Relaxed structures: Im-3m Ir3Ge7(100) on Fm-3m Au(100)

1 cell of Ir3Ge7(100) on 9 of Au(100), with [010] along [011]; the film is strained by +0.5% and +0.5% in the plane and −0.2% along its normal. The learned potential PET-MAD placed the film on the substrate, for up to three pairs of terminations. DFT then relaxed up to 6 Å on each side of the interface, with the rest of the substrate held and the rest of the film rigid, and the same atoms of each slab alone.

The strained slab of Im-3m Ir3Ge7(100) alone (42 Ge and 18 Ir atoms), relaxed in r2SCAN+rVV10:
60
Lattice="8.722 0 0 0 8.722 0 0 0 25.6" pbc="T T F"
Ge 4.464 4.467 6.604
Ge 7.219 4.469 6.639
Ge 4.474 7.215 6.634
Ge 7.25 7.25 6.633
Ir 1.521 1.511 7.064
Ge 3.909 1.486 7.397
Ge 1.487 3.902 7.413
Ge 1.484 7.839 7.54
Ge 7.848 1.483 7.565
Ir 5.845 0.091 8.103
Ir 5.847 2.872 8.094
Ir 0.09 5.844 8.104
Ir 2.87 5.849 8.093
Ge 4.343 4.347 9.427
Ge 7.321 4.358 9.447
Ge 4.352 7.327 9.444
Ir 1.433 1.444 9.523
Ge 7.309 7.31 9.454
Ge 5.819 1.477 10.186
Ge 1.474 5.826 10.186
Ge 2.873 0.046 10.944
Ge 0.032 2.876 10.944
Ge 2.867 2.878 10.931
Ir 5.817 5.825 10.931
Ge 0.03 0.034 10.952
Ir 4.421 1.468 12.359
Ir 7.213 1.457 12.36
Ge 5.808 3.646 12.357
Ir 1.449 4.425 12.359
Ge 3.633 5.82 12.361
Ge 8.003 5.812 12.359
Ir 1.462 7.221 12.36
Ge 5.817 8.008 12.36
Ir 5.818 5.823 13.735
Ge 0.018 0.019 13.8
Ge 2.897 0.021 13.799
Ge 0.008 2.9 13.796
Ge 2.896 2.902 13.793
Ge 5.82 1.455 14.535
Ge 1.452 5.821 14.533
Ir 1.458 1.468 15.1
Ge 4.33 4.33 15.265
Ge 7.296 4.329 15.267
Ge 4.327 7.298 15.267
Ge 7.305 7.303 15.265
Ir 5.812 0.042 16.604
Ir 5.813 2.869 16.61
Ir 0.043 5.812 16.601
Ir 2.865 5.813 16.61
Ge 1.448 3.84 17.348
Ge 3.851 1.443 17.37
Ge 7.764 1.444 17.42
Ge 1.45 7.757 17.446
Ir 1.447 1.436 17.57
Ge 4.444 4.45 18.176
Ge 7.173 4.457 18.169
Ge 4.46 7.17 18.171
Ge 7.185 7.178 18.168
Ge 5.793 1.451 19.04
Ge 1.443 5.765 19.041

The interface (54 Au, 42 Ge and 18 Ir atoms), relaxed in r2SCAN+rVV10:
114
Lattice="8.722 0 0 0 8.722 0 0 0 38.4" pbc="T T F"
Au 1.456 1.448 7.072
Au 4.364 1.448 7.072
Au 7.271 1.448 7.072
Au 1.456 4.355 7.072
Au 4.364 4.355 7.072
Au 7.271 4.355 7.072
Au 1.456 7.262 7.072
Au 4.364 7.262 7.072
Au 7.271 7.262 7.072
Au 0.001 2.9 9.109
Au 2.908 2.9 9.109
Au 5.816 2.9 9.109
Au 0.001 5.807 9.109
Au 2.908 5.807 9.109
Au 5.816 5.807 9.109
Au 0.001 8.715 9.109
Au 2.908 8.715 9.109
Au 5.816 8.715 9.109
Au 1.46 1.457 11.177
Au 4.368 1.457 11.177
Au 7.275 1.457 11.177
Au 1.46 4.364 11.177
Au 4.368 4.364 11.177
Au 7.275 4.364 11.177
Au 1.46 7.271 11.177
Au 4.368 7.271 11.177
Au 7.275 7.271 11.177
Au 0.017 0.006 13.221
Au 0.03 2.93 13.216
Au 2.912 2.904 13.23
Au 5.803 2.917 13.18
Au 0.026 5.845 13.222
Au 2.92 5.798 13.216
Au 5.816 5.817 13.215
Au 2.892 8.699 13.241
Au 5.789 8.708 13.226
Au 7.237 1.511 15.141
Au 7.279 4.41 15.216
Au 4.313 1.432 15.269
Au 1.481 1.452 15.29
Au 4.38 4.306 15.337
Au 1.51 4.408 15.262
Au 4.302 7.186 15.276
Au 7.317 7.24 15.253
Au 1.438 7.262 15.376
Au 5.799 8.626 17.104
Au 8.704 3.125 17.231
Au 8.478 0.387 17.307
Au 5.914 2.796 17.329
Au 5.923 5.698 17.326
Au 2.961 2.702 17.414
Au 2.923 5.837 17.383
Au 2.504 8.643 17.667
Au 8.719 6.357 17.806
Ge 1.374 4.405 18.837
Ge 4.499 8.539 19.149
Ge 4.243 5.373 19.494
Ge 6.905 5.83 19.727
Ir 0.64 8.366 19.689
Ge 6.548 2.598 19.792
Ge 3.709 2.932 19.837
Ge 0.54 1.864 20.891
Ge 7.149 8.463 20.927
Ge 0.621 6.246 21.074
Ge 2.698 8.422 21.086
Ir 4.904 1.167 21.233
Ir 4.922 7.073 21.21
Ir 1.879 4.031 21.257
Ir 7.827 4.082 21.299
Ge 3.424 5.54 22.525
Ir 0.52 8.428 22.483
Ge 3.39 2.611 22.645
Ge 6.318 5.543 22.622
Ge 6.342 2.631 22.651
Ge 4.918 8.446 23.328
Ge 0.526 4.053 23.363
Ge 1.941 1.127 24.048
Ge 7.814 1.141 24.031
Ge 1.984 6.978 24.035
Ge 7.818 6.992 24.036
Ir 4.87 4.086 24.119
Ge 4.879 1.895 25.491
Ir 0.521 2.675 25.492
Ge 2.705 4.07 25.494
Ge 7.075 4.062 25.492
Ir 0.533 5.471 25.494
Ge 4.889 6.258 25.493
Ir 3.493 8.44 25.493
Ir 6.285 8.429 25.494
Ge 1.96 1.143 26.941
Ge 7.81 1.142 26.942
Ir 4.889 4.075 26.883
Ge 1.963 6.999 26.945
Ge 7.818 6.996 26.944
Ge 0.526 4.069 27.655
Ge 4.889 8.429 27.656
Ir 0.527 8.435 28.269
Ge 3.403 2.588 28.396
Ge 6.368 2.588 28.397
Ge 3.408 5.549 28.399
Ge 6.369 5.554 28.396
Ir 4.887 1.111 29.724
Ir 1.923 4.072 29.728
Ir 7.848 4.072 29.72
Ir 4.884 7.033 29.728
Ge 0.522 2.101 30.417
Ge 0.523 6.036 30.434
Ge 2.917 8.432 30.42
Ge 6.855 8.431 30.423
Ir 0.526 8.428 30.766
Ge 3.487 2.671 31.269
Ge 6.272 2.688 31.258
Ge 3.502 5.452 31.262
Ge 6.297 5.476 31.268

The strained slab of Im-3m Ir3Ge7(100) alone (42 Ge and 18 Ir atoms), relaxed in r2SCAN+rVV10:
60
Lattice="8.722 0 0 0 8.722 0 0 0 26.88" pbc="T T F"
Ge 0.632 7.821 6.559
Ge 1.471 5.63 7.886
Ge 3.479 2.669 8.775
Ge 3.807 5.271 8.79
Ge 6.522 5.668 8.819
Ir 0.617 8.277 8.793
Ge 6.396 2.576 8.878
Ge 2.855 8.396 9.724
Ge 0.521 1.849 9.848
Ge 7.037 8.442 9.856
Ir 1.882 4.064 10.248
Ge 0.474 6.227 10.206
Ir 4.878 1.098 10.262
Ir 7.845 4.035 10.3
Ir 4.896 7.039 10.281
Ge 3.37 2.587 11.584
Ge 6.311 2.599 11.631
Ge 3.383 5.539 11.592
Ge 6.311 5.502 11.622
Ir 0.455 8.406 11.58
Ge 0.53 4.025 12.369
Ge 4.844 8.416 12.352
Ge 1.899 1.118 13.024
Ge 7.776 1.119 13.038
Ir 4.83 4.059 13.115
Ge 1.915 6.996 13.055
Ge 7.764 6.979 13.066
Ge 4.836 1.882 14.504
Ir 0.478 2.662 14.505
Ge 7.031 4.048 14.506
Ge 2.662 4.056 14.508
Ir 0.49 5.458 14.507
Ge 4.846 6.245 14.507
Ir 3.45 8.427 14.506
Ir 6.242 8.416 14.507
Ir 4.846 4.061 15.896
Ge 1.916 1.129 15.954
Ge 7.767 1.128 15.956
Ge 1.92 6.985 15.959
Ge 7.775 6.983 15.958
Ge 0.483 4.055 16.668
Ge 4.846 8.415 16.67
Ir 0.484 8.421 17.282
Ge 3.36 2.574 17.409
Ge 6.325 2.575 17.41
Ge 3.365 5.535 17.413
Ge 6.326 5.541 17.41
Ir 4.844 1.097 18.737
Ir 1.88 4.059 18.741
Ir 7.805 4.059 18.733
Ir 4.841 7.019 18.741
Ge 0.478 2.087 19.43
Ge 0.48 6.023 19.448
Ge 2.874 8.419 19.433
Ge 6.812 8.418 19.436
Ir 0.483 8.415 19.779
Ge 3.444 2.658 20.282
Ge 6.229 2.675 20.271
Ge 3.459 5.439 20.275
Ge 6.254 5.462 20.282

The interface (54 Au, 42 Ge and 18 Ir atoms), relaxed in r2SCAN+rVV10:
114
Lattice="8.722 0 0 0 8.722 0 0 0 38.4" pbc="T T F"
Au 1.456 1.448 6.743
Au 4.364 1.448 6.743
Au 7.271 1.448 6.743
Au 1.456 4.355 6.743
Au 4.364 4.355 6.743
Au 7.271 4.355 6.743
Au 1.456 7.262 6.743
Au 4.364 7.262 6.743
Au 7.271 7.262 6.743
Au 0.001 2.9 8.779
Au 2.908 2.9 8.779
Au 5.816 2.9 8.779
Au 0.001 5.807 8.779
Au 2.908 5.807 8.779
Au 5.816 5.807 8.779
Au 0.001 8.715 8.779
Au 2.908 8.715 8.779
Au 5.816 8.715 8.779
Au 1.46 1.457 10.847
Au 4.368 1.457 10.847
Au 7.275 1.457 10.847
Au 1.46 4.364 10.847
Au 4.368 4.364 10.847
Au 7.275 4.364 10.847
Au 1.46 7.271 10.847
Au 4.368 7.271 10.847
Au 7.275 7.271 10.847
Au 2.91 2.911 12.88
Au 5.824 2.909 12.879
Au 8.718 2.91 12.87
Au 2.912 5.831 12.895
Au 5.813 5.834 12.898
Au 8.717 5.827 12.891
Au 2.912 8.715 12.895
Au 5.814 8.708 12.898
Au 8.719 8.718 12.891
Au 7.253 1.443 14.933
Au 1.446 1.458 14.898
Au 4.378 1.473 14.918
Au 4.376 4.342 14.914
Au 1.442 4.363 14.892
Au 7.251 4.372 14.929
Au 1.457 7.274 14.942
Au 4.354 7.273 14.985
Au 7.262 7.27 14.969
Au 8.696 2.907 16.923
Au 0.025 0.009 16.988
Au 5.811 0.111 17.044
Au 2.892 0.166 17.013
Au 2.797 2.918 16.97
Au 5.867 2.906 17.029
Au 2.882 5.67 16.994
Au 5.806 5.699 17.034
Au 0.021 5.803 16.986
Ge 4.266 7.263 18.431
Ge 1.421 0.203 19.213
Ir 4.213 2.879 19.216
Ge 1.414 5.577 19.209
Ge 7.189 5.965 19.191
Ge 7.196 8.527 19.193
Ge 6.623 2.883 19.538
Ge 1.839 2.885 20.248
Ge 4.121 0.794 20.539
Ge 4.117 4.97 20.53
Ir 8.416 1.459 20.618
Ir 8.416 4.31 20.612
Ir 2.614 7.245 20.656
Ir 5.395 7.245 20.696
Ge 6.887 0.045 22.021
Ir 3.842 2.883 21.975
Ge 6.887 5.723 22.019
Ge 1.078 5.817 22.032
Ge 1.079 8.672 22.035
Ge 8.31 2.884 22.691
Ge 3.985 7.244 22.762
Ge 5.363 1.483 23.441
Ge 5.358 4.286 23.436
Ge 2.495 1.439 23.472
Ge 2.489 4.321 23.468
Ir 8.305 7.245 23.52
Ge 8.313 0.707 24.9
Ir 0.987 2.878 24.901
Ir 6.917 2.889 24.9
Ge 8.304 5.066 24.898
Ir 3.945 5.846 24.899
Ge 1.777 7.233 24.899
Ge 6.129 7.241 24.901
Ir 3.958 8.642 24.901
Ge 2.516 1.443 26.344
Ge 5.39 1.447 26.348
Ge 2.506 4.317 26.338
Ge 5.389 4.317 26.338
Ir 8.314 7.244 26.282
Ge 8.314 2.873 27.066
Ge 3.952 7.242 27.071
Ir 3.949 2.89 27.655
Ge 1.073 5.757 27.806
Ge 6.829 5.752 27.807
Ge 1.082 8.715 27.806
Ge 6.827 8.713 27.811
Ir 8.314 1.468 29.139
Ir 8.317 4.279 29.141
Ir 2.549 7.231 29.139
Ir 5.359 7.231 29.146
Ge 1.569 2.864 29.79
Ge 6.352 2.862 29.814
Ge 3.952 5.256 29.897
Ge 3.955 0.45 30.018
Ir 3.963 2.851 30.139
Ge 6.928 5.844 30.698
Ge 0.963 5.859 30.687
Ge 0.981 8.623 30.694
Ge 6.948 8.601 30.694
Ge 3.938 7.173 31.588

The strained slab of Im-3m Ir3Ge7(100) alone (42 Ge and 18 Ir atoms), relaxed in r2SCAN+rVV10:
60
Lattice="8.722 0 0 0 8.722 0 0 0 26.88" pbc="T T F"
Ge 2.672 1.584 6.798
Ge 6.956 0.001 7.828
Ge 1.055 5.898 7.827
Ge 6.911 5.852 7.837
Ge 0.978 8.644 7.908
Ir 4.049 2.992 8.071
Ge 6.426 2.933 8.49
Ge 3.99 5.366 8.495
Ge 4.029 0.682 9.143
Ge 1.74 2.974 9.134
Ir 8.358 1.557 9.332
Ir 8.359 4.342 9.305
Ir 2.613 7.296 9.331
Ir 5.399 7.304 9.301
Ge 6.844 5.791 10.631
Ge 1.068 0.009 10.697
Ge 6.886 0.038 10.661
Ir 3.837 2.774 10.699
Ge 1.093 5.83 10.662
Ge 8.272 2.911 11.404
Ge 3.968 7.215 11.402
Ge 5.358 1.443 12.117
Ge 2.497 4.295 12.112
Ge 5.317 4.267 12.078
Ge 2.472 1.411 12.181
Ir 8.298 7.242 12.173
Ge 8.295 0.702 13.568
Ir 0.969 2.873 13.568
Ir 6.899 2.884 13.567
Ge 8.285 5.061 13.565
Ir 3.927 5.841 13.566
Ge 1.759 7.228 13.567
Ge 6.111 7.236 13.569
Ir 3.939 8.637 13.568
Ir 8.296 7.239 14.949
Ge 2.498 1.438 15.011
Ge 5.372 1.442 15.015
Ge 2.487 4.312 15.005
Ge 5.371 4.312 15.006
Ge 8.296 2.868 15.733
Ge 3.934 7.237 15.738
Ir 3.93 2.885 16.322
Ge 6.811 5.747 16.474
Ge 1.055 5.752 16.474
Ge 1.064 8.71 16.473
Ge 6.808 8.707 16.478
Ir 8.296 1.463 17.807
Ir 8.299 4.273 17.808
Ir 2.53 7.226 17.806
Ir 5.341 7.226 17.813
Ge 1.55 2.858 18.457
Ge 6.333 2.857 18.481
Ge 3.934 5.251 18.564
Ge 3.937 0.445 18.685
Ir 3.945 2.846 18.806
Ge 6.91 5.839 19.365
Ge 0.944 5.854 19.354
Ge 0.963 8.618 19.361
Ge 6.93 8.596 19.361
Ge 3.92 7.168 20.256
